Relaxed surfaces of ScLuSb2 (P4/mmm)

Miller indices refer to the conventional cell with roughly a = 4.2 Å, c = 6.0 Å. A slab's termination, or an adsorbate's site, needn't be the most stable one. Unless it was free, the lattice is the bulk crystal's, which may come from another functional.

A (110) slab (3 Lu, 6 Sb and 3 Sc atoms), relaxed in r2SCAN:
12
Lattice="5.9837 0 0 0 5.9857 0 0 0 21.2257" pbc="T T F"
Sb 2.992 0 7.477
Sb 0 2.993 7.57
Lu 2.992 2.993 7.702
Sc 0 0 7.768
Sb 0 0 10.613
Lu 2.992 0 10.613
Sc 0 2.993 10.613
Sb 2.992 2.993 10.613
Sc 0 0 13.458
Lu 2.992 2.993 13.524
Sb 2.992 0 13.748
Sb 0 2.993 13.655

A (110) slab with H added as an adsorbate (1 H, 6 Lu, 12 Sb and 6 Sc atoms), relaxed in r2SCAN with the first 16 atoms held:
25
Lattice="5.9837 5.9857 0 -5.9837 5.9857 0 0 0 21.2257" pbc="T T F"
Sb -2.992 5.986 6.227
Sb 2.992 5.986 6.227
Sb 0 2.993 6.32
Sb 0 8.979 6.32
Sc 0 0 6.518
Lu -2.992 2.993 6.452
Lu 2.992 2.993 6.452
Sc 0 5.986 6.518
Sb 0 0 9.363
Sb -2.992 2.993 9.363
Sc 0 2.993 9.363
Sb 2.992 2.993 9.363
Lu -2.992 5.986 9.363
Sb 0 5.986 9.363
Lu 2.992 5.986 9.363
Sc 0 8.979 9.363
Sc 5.928 6.029 12.199
Sc -0.083 6.112 12.2
Lu -2.921 2.936 12.262
Lu -2.877 8.907 12.264
Sb 0.134 3.134 12.404
Sb 0.068 9.035 12.433
Sb -3.03 5.946 12.501
Sb 2.902 5.905 12.489
H -1.218 1.668 12.904

A (110) slab with H added as an adsorbate (1 H, 6 Lu, 12 Sb and 6 Sc atoms), relaxed in r2SCAN with the first 16 atoms held:
25
Lattice="5.9837 5.9857 0 -5.9837 5.9857 0 0 0 21.2257" pbc="T T F"
Sb -2.992 5.986 6.227
Sb 2.992 5.986 6.227
Sb 0 2.993 6.32
Sb 0 8.979 6.32
Sc 0 0 6.518
Lu -2.992 2.993 6.452
Lu 2.992 2.993 6.452
Sc 0 5.986 6.518
Sb 0 0 9.363
Sb -2.992 2.993 9.363
Sc 0 2.993 9.363
Sb 2.992 2.993 9.363
Lu -2.992 5.986 9.363
Sb 0 5.986 9.363
Lu 2.992 5.986 9.363
Sc 0 8.979 9.363
Sc 5.887 5.904 12.173
Sc -0.097 6.068 12.173
Lu 2.941 2.993 12.252
Lu 2.834 8.979 12.282
Sb -0.126 2.993 12.44
Sb -3.084 5.986 12.502
Sb 2.9 5.985 12.502
Sb -0.09 8.979 12.459
H 1.168 2.993 13.658

A (110) slab with H added as an adsorbate (1 H, 6 Lu, 12 Sb and 6 Sc atoms), relaxed in r2SCAN with the first 16 atoms held:
25
Lattice="5.9837 5.9857 0 -5.9837 5.9857 0 0 0 21.2257" pbc="T T F"
Sb -2.992 5.986 6.227
Sb 2.992 5.986 6.227
Sb 0 2.993 6.32
Sb 0 8.979 6.32
Sc 0 0 6.518
Lu -2.992 2.993 6.452
Lu 2.992 2.993 6.452
Sc 0 5.986 6.518
Sb 0 0 9.363
Sb -2.992 2.993 9.363
Sc 0 2.993 9.363
Sb 2.992 2.993 9.363
Lu -2.992 5.986 9.363
Sb 0 5.986 9.363
Lu 2.992 5.986 9.363
Sc 0 8.979 9.363
Sc 0 0.001 12.198
Lu -3.043 3.072 12.247
Lu 3.043 3.072 12.247
Sc 0 6.139 12.221
Sb 0 3.09 12.419
Sb 0 9.033 12.447
Sb -2.987 6.058 12.499
Sb 2.987 6.058 12.499
H 0 1.635 13.509

A (110) slab with H added as an adsorbate (1 H, 6 Lu, 12 Sb and 6 Sc atoms), relaxed in r2SCAN with the first 16 atoms held:
25
Lattice="5.9837 5.9857 0 -5.9837 5.9857 0 0 0 21.2257" pbc="T T F"
Sb -2.992 5.986 6.227
Sb 2.992 5.986 6.227
Sb 0 2.993 6.32
Sb 0 8.979 6.32
Sc 0 0 6.518
Lu -2.992 2.993 6.452
Lu 2.992 2.993 6.452
Sc 0 5.986 6.518
Sb 0 0 9.363
Sb -2.992 2.993 9.363
Sc 0 2.993 9.363
Sb 2.992 2.993 9.363
Lu -2.992 5.986 9.363
Sb 0 5.986 9.363
Lu 2.992 5.986 9.363
Sc 0 8.979 9.363
Sc 0 0 12.222
Sc 0 5.986 12.222
Lu -2.992 2.993 12.278
Sb -0.024 2.993 12.366
Sb 0.024 8.979 12.366
Sb -2.992 5.955 12.453
Sb 2.992 6.016 12.453
Lu 2.992 2.993 12.586
H 2.992 2.993 14.506

A (110) slab with CO added as an adsorbate (1 C, 6 Lu, 1 O, 12 Sb and 6 Sc atoms), relaxed in r2SCAN with the first 16 atoms held:
26
Lattice="5.9837 5.9857 0 -5.9837 5.9857 0 0 0 21.2257" pbc="T T F"
Sb -2.992 5.986 6.227
Sb 2.992 5.986 6.227
Sb 0 2.993 6.32
Sb 0 8.979 6.32
Sc 0 0 6.518
Lu -2.992 2.993 6.452
Lu 2.992 2.993 6.452
Sc 0 5.986 6.518
Sb 0 0 9.363
Sb -2.992 2.993 9.363
Sc 0 2.993 9.363
Sb 2.992 2.993 9.363
Lu -2.992 5.986 9.363
Sb 0 5.986 9.363
Lu 2.992 5.986 9.363
Sc 0 8.979 9.363
Sc -0.003 5.987 12.211
Sc 0.001 11.968 12.238
Lu 2.99 2.993 12.273
Lu 2.989 8.979 12.273
Sb -0.002 3.002 12.405
Sb -0.002 8.97 12.406
Sb -2.984 5.986 12.504
Sb 2.979 5.986 12.502
C 5.917 6.035 14.564
O 5.882 6.062 15.696

A (110) slab with CO added as an adsorbate (1 C, 6 Lu, 1 O, 12 Sb and 6 Sc atoms), relaxed in r2SCAN with the first 16 atoms held:
26
Lattice="5.9837 5.9857 0 -5.9837 5.9857 0 0 0 21.2257" pbc="T T F"
Sb -2.992 5.986 6.227
Sb 2.992 5.986 6.227
Sb 0 2.993 6.32
Sb 0 8.979 6.32
Sc 0 0 6.518
Lu -2.992 2.993 6.452
Lu 2.992 2.993 6.452
Sc 0 5.986 6.518
Sb 0 0 9.363
Sb -2.992 2.993 9.363
Sc 0 2.993 9.363
Sb 2.992 2.993 9.363
Lu -2.992 5.986 9.363
Sb 0 5.986 9.363
Lu 2.992 5.986 9.363
Sc 0 8.979 9.363
Sc -0.001 -0.001 12.205
Sc 0.001 5.985 12.205
Lu 2.992 2.992 12.276
Lu 2.992 8.976 12.306
Sb 0.004 2.992 12.406
Sb -0.004 8.978 12.406
Sb -2.992 5.991 12.505
Sb 2.992 5.98 12.505
C -2.992 3.03 14.746
O -2.992 3.051 15.876

A (001) slab (2 Lu, 4 Sb and 2 Sc atoms), relaxed in r2SCAN with the first 4 atoms held:
8
Lattice="4.2325 0 0 0 4.2325 0 0 0 24.2156" pbc="T T F"
Sb 2.116 2.116 6.255
Sc 0 0 6.507
Sb 0 0 9.362
Lu 2.116 2.116 9.362
Sb 2.116 2.116 12.33
Sc 0 0 12.387
Lu 2.116 2.116 15.24
Sb 0 0 15.457

A (001) slab (2 Lu, 4 Sb and 2 Sc atoms), relaxed in r2SCAN with the first 4 atoms held:
8
Lattice="4.2325 0 0 0 4.2325 0 0 0 24.2156" pbc="T T F"
Sb 0 0 6.266
Lu 2.116 2.116 6.457
Sc 0 0 9.362
Sb 2.116 2.116 9.362
Sb 0 0 12.298
Lu 2.116 2.116 12.396
Sc 0 0 15.168
Sb 2.116 2.116 15.467

A (001) slab with H added as an adsorbate (1 H, 8 Lu, 16 Sb and 8 Sc atoms), relaxed in r2SCAN with the first 16 atoms held:
33
Lattice="8.4651 0 0 0 8.4651 0 0 0 24.2156" pbc="T T F"
Sb 0 0 6.266
Sb 4.233 0 6.266
Sb 0 4.233 6.266
Sb 4.233 4.233 6.266
Lu 2.116 2.116 6.457
Lu 6.349 2.116 6.457
Lu 2.116 6.349 6.457
Lu 6.349 6.349 6.457
Sc 0 0 9.362
Sc 4.233 0 9.362
Sb 2.116 2.116 9.362
Sb 6.349 2.116 9.362
Sc 0 4.233 9.362
Sc 4.233 4.233 9.362
Sb 2.116 6.349 9.362
Sb 6.349 6.349 9.362
Sb 0.009 0.003 12.302
Sb 4.223 0.003 12.302
Lu 2.116 2.122 12.345
Sb 4.239 4.231 12.307
Sb 8.458 4.231 12.307
Lu 6.349 2.111 12.386
Lu 2.116 6.339 12.39
Lu 6.349 6.359 12.374
Sc 0.034 8.438 15.138
Sc 4.198 8.438 15.138
Sc 4.376 4.27 15.16
Sc 8.322 4.27 15.16
Sb 2.116 2.308 15.445
Sb 6.349 2.073 15.481
Sb 2.116 6.271 15.47
Sb 6.349 6.413 15.474
H 2.116 0.518 15.955

A (001) slab with H added as an adsorbate (1 H, 8 Lu, 16 Sb and 8 Sc atoms), relaxed in r2SCAN with the first 16 atoms held:
33
Lattice="8.4651 0 0 0 8.4651 0 0 0 24.2156" pbc="T T F"
Sb 0 0 6.266
Sb 4.233 0 6.266
Sb 0 4.233 6.266
Sb 4.233 4.233 6.266
Lu 2.116 2.116 6.457
Lu 6.349 2.116 6.457
Lu 2.116 6.349 6.457
Lu 6.349 6.349 6.457
Sc 0 0 9.362
Sc 4.233 0 9.362
Sb 2.116 2.116 9.362
Sb 6.349 2.116 9.362
Sc 0 4.233 9.362
Sc 4.233 4.233 9.362
Sb 2.116 6.349 9.362
Sb 6.349 6.349 9.362
Sb 4.247 0.016 12.29
Lu 2.093 2.093 12.338
Sb 0.016 4.247 12.29
Sb 4.217 4.217 12.346
Sb 8.463 8.463 12.29
Lu 6.361 2.135 12.396
Lu 6.347 6.347 12.375
Lu 2.135 6.361 12.396
Sc 0.009 0.009 15.139
Sc 4.351 0.013 15.124
Sc 0.013 4.351 15.124
Sc 4.368 4.368 15.209
Sb 2.198 2.198 15.437
Sb 6.412 2.177 15.482
Sb 2.177 6.412 15.482
Sb 6.408 6.408 15.479
H 1.214 1.214 16.525

A (001) slab with H added as an adsorbate (1 H, 8 Lu, 16 Sb and 8 Sc atoms), relaxed in r2SCAN with the first 16 atoms held:
33
Lattice="8.4651 0 0 0 8.4651 0 0 0 24.2156" pbc="T T F"
Sb 2.116 2.116 6.255
Sb 6.349 2.116 6.255
Sb 2.116 6.349 6.255
Sb 6.349 6.349 6.255
Sc 0 0 6.507
Sc 4.233 0 6.507
Sc 0 4.233 6.507
Sc 4.233 4.233 6.507
Sb 0 0 9.362
Sb 4.233 0 9.362
Lu 2.116 2.116 9.362
Lu 6.349 2.116 9.362
Sb 0 4.233 9.362
Sb 4.233 4.233 9.362
Lu 2.116 6.349 9.362
Lu 6.349 6.349 9.362
Sb 2.102 2.115 12.333
Sb 6.363 2.115 12.333
Sb 2.13 6.349 12.326
Sb 6.335 6.349 12.326
Sc 4.233 0.009 12.37
Sc 0 4.249 12.36
Sc 4.233 4.222 12.369
Sc 0 8.449 12.351
Lu 2.038 2.119 15.23
Lu 6.427 2.119 15.23
Lu 2.247 6.343 15.228
Lu 6.219 6.343 15.228
Sb 0 4.386 15.446
Sb 0 8.294 15.44
Sb 4.233 0.075 15.459
Sb 4.233 4.156 15.46
H 0 2.009 15.86

A (001) slab with H added as an adsorbate (1 H, 8 Lu, 16 Sb and 8 Sc atoms), relaxed in r2SCAN with the first 16 atoms held:
33
Lattice="8.4651 0 0 0 8.4651 0 0 0 24.2156" pbc="T T F"
Sb 0 0 6.266
Sb 4.233 0 6.266
Sb 0 4.233 6.266
Sb 4.233 4.233 6.266
Lu 2.116 2.116 6.457
Lu 6.349 2.116 6.457
Lu 2.116 6.349 6.457
Lu 6.349 6.349 6.457
Sc 0 0 9.362
Sc 4.233 0 9.362
Sb 2.116 2.116 9.362
Sb 6.349 2.116 9.362
Sc 0 4.233 9.362
Sc 4.233 4.233 9.362
Sb 2.116 6.349 9.362
Sb 6.349 6.349 9.362
Sb 0.008 0.008 12.304
Sb 4.225 0.008 12.304
Lu 2.116 2.116 12.316
Sb 0.008 4.225 12.304
Sb 4.225 4.225 12.304
Lu 6.349 2.116 12.398
Lu 2.116 6.349 12.398
Lu 6.349 6.349 12.371
Sc 4.292 4.292 15.14
Sc 8.405 4.292 15.14
Sc 4.292 8.405 15.14
Sc 8.405 8.405 15.14
Sb 2.116 2.116 15.511
Sb 6.349 2.116 15.49
Sb 2.116 6.349 15.49
Sb 6.349 6.349 15.479
H 2.116 2.116 17.21

A (001) slab with CO added as an adsorbate (1 C, 8 Lu, 1 O, 16 Sb and 8 Sc atoms), relaxed in r2SCAN with the first 16 atoms held:
34
Lattice="8.4651 0 0 0 8.4651 0 0 0 24.2156" pbc="T T F"
Sb 0 0 6.266
Sb 4.233 0 6.266
Sb 0 4.233 6.266
Sb 4.233 4.233 6.266
Lu 2.116 2.116 6.457
Lu 6.349 2.116 6.457
Lu 2.116 6.349 6.457
Lu 6.349 6.349 6.457
Sc 0 0 9.362
Sc 4.233 0 9.362
Sb 2.116 2.116 9.362
Sb 6.349 2.116 9.362
Sc 0 4.233 9.362
Sc 4.233 4.233 9.362
Sb 2.116 6.349 9.362
Sb 6.349 6.349 9.362
Sb 0.001 0 12.272
Sb 4.233 0 12.295
Sb 0 4.233 12.295
Sb 4.234 4.233 12.302
Lu 2.113 2.112 12.397
Lu 6.354 2.112 12.397
Lu 2.113 6.353 12.397
Lu 6.354 6.353 12.397
Sc 4.232 0.001 15.162
Sc 0 4.233 15.162
Sc 4.233 4.234 15.172
Sc 0.003 8.464 15.184
Sb 2.122 2.123 15.466
Sb 6.344 2.122 15.466
Sb 2.122 6.344 15.466
Sb 6.344 6.345 15.466
C 8.428 0.013 17.505
O 8.407 0.02 18.637

A (001) slab with CO added as an adsorbate (1 C, 8 Lu, 1 O, 16 Sb and 8 Sc atoms), relaxed in r2SCAN with the first 16 atoms held:
34
Lattice="8.4651 0 0 0 8.4651 0 0 0 24.2156" pbc="T T F"
Sb 2.116 2.116 6.255
Sb 6.349 2.116 6.255
Sb 2.116 6.349 6.255
Sb 6.349 6.349 6.255
Sc 0 0 6.507
Sc 4.233 0 6.507
Sc 0 4.233 6.507
Sc 4.233 4.233 6.507
Sb 0 0 9.362
Sb 4.233 0 9.362
Lu 2.116 2.116 9.362
Lu 6.349 2.116 9.362
Sb 0 4.233 9.362
Sb 4.233 4.233 9.362
Lu 2.116 6.349 9.362
Lu 6.349 6.349 9.362
Sb 2.116 2.115 12.31
Sb 6.348 2.115 12.329
Sb 2.116 6.348 12.329
Sb 6.348 6.347 12.333
Sc 0.006 0.005 12.388
Sc 4.226 0.005 12.388
Sc 0.006 4.225 12.388
Sc 4.226 4.225 12.388
Lu 6.347 2.113 15.237
Lu 2.115 6.347 15.236
Lu 6.347 6.346 15.241
Lu 2.115 2.112 15.262
Sb 4.233 4.233 15.46
Sb 8.461 4.233 15.459
Sb 4.234 8.46 15.46
Sb 8.46 8.46 15.459
C 2.077 2.148 17.697
O 2.056 2.169 18.828
